Relaxed surfaces of LaOBr (I4/mmm)

Miller indices refer to the conventional cell with roughly a = 4.1 Å, c = 19.4 Å. A slab's termination, or an adsorbate's site, needn't be the most stable one. Unless it was free, the lattice is the bulk crystal's, which may come from another functional.

A (001) slab (4 Br, 4 La and 4 O atoms), relaxed in r2SCAN:
12
Lattice="4.0664 0 0 0 4.0664 0 0 0 31.4195" pbc="T T F"
Br 0 0 7.821
La 2.033 2.033 9.454
O 2.033 0 10.685
O 0 2.033 10.685
La 0 0 11.916
Br 2.033 2.033 13.55
Br 2.033 2.033 17.869
La 0 0 19.504
O 2.033 0 20.735
O 0 2.033 20.735
La 2.033 2.033 21.966
Br 0 0 23.598
